Relaxed structures: I-42d CuInS2(110) on Fm-3m K2Se(110)

2 cells of CuInS2(110) on 2 of K2Se(110), with [1-10] along [001]; the film is strained by −1.8% and −2.7% in the plane and +2.5% along its normal. The learned potential PET-MAD placed the film on the substrate, for up to three pairs of terminations. DFT then relaxed up to 6 Å on each side of the interface, with the rest of the substrate held and the rest of the film rigid, and the same atoms of each slab alone.

The interface (24 Cu, 24 In, 28 K, 48 S and 14 Se atoms), relaxed in r2SCAN+rVV10:
138
Lattice="0 7.6361 0 -10.7991 0 0 0 0 53.76" pbc="T T F"
K -8.104 1.771 6.529
K -2.705 1.771 6.529
K -8.104 5.866 6.525
K -2.704 5.866 6.525
Se -5.407 7.634 6.667
Se -0.007 7.634 6.667
Se -8.107 3.818 9.123
Se -2.707 3.818 9.123
K -5.404 1.921 9.239
K -0.004 1.921 9.239
K -5.403 5.715 9.243
K -0.004 5.715 9.243
Se -5.4 0 11.89
Se 0 0 11.89
K -8.099 1.909 11.89
K -2.7 1.909 11.89
K -8.099 5.727 11.89
K -2.7 5.727 11.89
K -5.4 1.909 14.59
K 0 1.909 14.59
Se -8.099 3.818 14.59
Se -2.7 3.818 14.59
K -5.4 5.727 14.59
K 0 5.727 14.59
Se -5.4 0 17.29
Se 0 0 17.29
K -8.099 1.909 17.29
K -2.7 1.909 17.29
K -8.099 5.727 17.29
K -2.7 5.727 17.29
K -5.413 2.114 19.867
K -0.009 5.519 19.863
K -10.762 1.801 19.977
Se -8.11 3.792 19.985
Se -2.713 3.849 19.963
K -5.368 5.824 19.965
Se -5.209 0.606 22.565
Se -10.631 7.051 22.556
K -2.333 1.973 22.686
K -7.713 5.752 22.678
K -3.076 5.824 22.934
K -8.56 1.851 23.033
S -6.99 3.713 24.935
S -1.669 3.986 24.906
In -5.728 1.431 25.011
In -0.269 6.067 24.973
S -1.924 0.268 25.224
S -7.476 7.393 25.265
Cu -6.176 5.676 25.741
Cu -0.819 2.167 25.773
Cu -2.882 3.743 26.836
S -9.822 1.79 27.022
In -8.399 3.819 27.006
S -4.397 5.525 27.047
S -4.481 2.056 27.104
S -9.904 5.779 27.177
In -3.142 0.001 27.309
Cu -8.5 7.559 27.259
S -1.817 3.881 28.92
S -7.11 0.106 29.013
Cu -5.725 1.934 29.032
In -0.349 1.919 29.104
Cu -0.377 5.641 29.067
In -5.776 5.665 29.118
S -7.2 3.672 29.185
S -1.702 7.491 29.281
S -4.463 1.779 30.961
S -9.862 5.597 30.961
Cu -8.463 3.801 31.081
In -3.052 3.797 31.077
In -8.451 7.616 31.077
Cu -3.063 7.619 31.081
S -9.86 2.002 31.198
S -4.46 5.821 31.198
S -1.759 0.095 32.952
S -7.159 3.913 32.952
In -5.751 1.89 33.072
Cu -0.363 1.893 33.07
Cu -5.763 5.711 33.07
In -0.352 5.708 33.072
S -1.764 3.689 33.189
S -7.163 7.507 33.189
S -9.862 1.779 34.943
S -4.463 5.597 34.943
In -8.451 3.797 35.06
Cu -3.063 3.801 35.064
Cu -8.463 7.619 35.064
In -3.052 7.616 35.06
S -4.46 2.002 35.18
S -9.86 5.821 35.18
S -7.159 0.095 36.935
S -1.759 3.913 36.935
Cu -5.763 1.893 37.053
In -0.352 1.89 37.054
In -5.751 5.708 37.054
Cu -0.363 5.711 37.053
S -7.163 3.689 37.171
S -1.764 7.507 37.171
S -4.463 1.779 38.925
S -9.862 5.597 38.925
Cu -8.463 3.801 39.046
In -3.052 3.797 39.042
In -8.451 7.616 39.042
Cu -3.063 7.619 39.046
S -9.86 2.002 39.163
S -4.46 5.821 39.163
S -1.759 0.095 40.917
S -7.159 3.913 40.917
In -5.751 1.89 41.036
Cu -0.363 1.893 41.035
Cu -5.763 5.711 41.035
In -0.352 5.708 41.036
S -1.764 3.689 41.153
S -7.163 7.507 41.153
S -9.882 1.791 42.906
S -4.482 5.609 42.906
In -8.439 3.781 43.02
Cu -3.091 3.802 43.008
Cu -8.49 7.62 43.008
In -3.039 7.6 43.02
S -4.464 1.979 43.164
S -9.864 5.797 43.164
S -7.15 0.18 44.856
S -1.75 3.998 44.856
In -0.4 1.969 45.014
In -5.8 5.787 45.014
S -7.087 3.67 45.084
S -1.687 7.488 45.084
Cu -5.557 1.883 45.209
Cu -0.158 5.701 45.209
Cu -3.463 0.008 46.396
Cu -8.863 3.826 46.396
In -3.528 3.654 46.5
In -8.927 7.472 46.5
S -9.919 1.97 47.112
S -4.52 5.788 47.112
S -4.589 1.689 47.25
S -9.988 5.507 47.25

The strained slab of I-42d CuInS2(110) alone (24 Cu, 24 In and 48 S atoms), relaxed in r2SCAN+rVV10:
96
Lattice="0 7.6361 0 -10.7991 0 0 0 0 35.84" pbc="T T F"
S -1.89 3.589 6.727
S -7.289 7.407 6.727
S -1.822 0.076 6.855
S -7.221 3.894 6.855
In -6.228 1.751 7.446
In -0.828 5.569 7.446
Cu -0.759 1.915 7.571
Cu -6.158 5.733 7.57
Cu -2.878 3.8 8.757
Cu -8.277 7.619 8.756
S -9.796 1.765 8.897
S -4.397 5.583 8.898
In -3.107 0.065 8.962
In -8.506 3.883 8.962
S -4.459 2.104 9.108
S -9.858 5.922 9.108
S -7.168 0.088 10.808
S -1.768 3.907 10.808
Cu -5.785 1.907 10.964
In -0.354 1.883 10.963
In -5.754 5.701 10.963
Cu -0.385 5.726 10.964
S -7.19 3.703 11.07
S -1.79 7.521 11.07
S -4.467 1.79 12.824
S -9.867 5.608 12.824
Cu -8.467 3.811 12.945
In -3.056 3.808 12.941
In -8.456 7.626 12.941
Cu -3.068 7.629 12.945
S -9.864 2.013 13.062
S -4.464 5.831 13.062
S -1.764 0.105 14.816
S -7.163 3.923 14.816
In -5.756 1.9 14.935
Cu -0.367 1.903 14.934
Cu -5.767 5.721 14.934
In -0.356 5.718 14.935
S -1.768 3.699 15.052
S -7.168 7.518 15.052
S -9.867 1.79 16.807
S -4.467 5.608 16.807
In -8.456 3.808 16.923
Cu -3.068 3.811 16.927
Cu -8.467 7.629 16.927
In -3.056 7.626 16.923
S -4.464 2.013 17.044
S -9.864 5.831 17.044
S -7.163 0.105 18.798
S -1.764 3.923 18.798
Cu -5.767 1.903 18.916
In -0.356 1.9 18.918
In -5.756 5.718 18.918
Cu -0.367 5.721 18.916
S -7.168 3.699 19.035
S -1.768 7.518 19.035
S -4.467 1.79 20.789
S -9.867 5.608 20.789
Cu -8.467 3.811 20.91
In -3.056 3.808 20.905
In -8.456 7.626 20.905
Cu -3.068 7.629 20.91
S -9.864 2.013 21.026
S -4.464 5.831 21.026
S -1.764 0.105 22.781
S -7.163 3.923 22.781
In -5.756 1.9 22.9
Cu -0.367 1.903 22.899
Cu -5.767 5.721 22.899
In -0.356 5.718 22.9
S -1.768 3.699 23.017
S -7.168 7.518 23.017
S -9.886 1.801 24.769
S -4.487 5.619 24.769
In -8.443 3.792 24.884
Cu -3.095 3.812 24.872
Cu -8.495 7.63 24.872
In -3.043 7.61 24.884
S -4.468 1.99 25.028
S -9.868 5.808 25.028
S -7.154 0.191 26.72
S -1.755 4.009 26.72
In -0.404 1.98 26.878
S -7.091 3.68 26.948
In -5.804 5.798 26.878
S -1.692 7.498 26.948
Cu -5.562 1.893 27.072
Cu -0.162 5.711 27.072
Cu -3.468 0.018 28.26
Cu -8.867 3.836 28.26
In -3.532 3.664 28.364
In -8.932 7.482 28.364
S -9.924 1.98 28.976
S -4.524 5.798 28.976
S -4.593 1.699 29.114
S -9.993 5.517 29.114
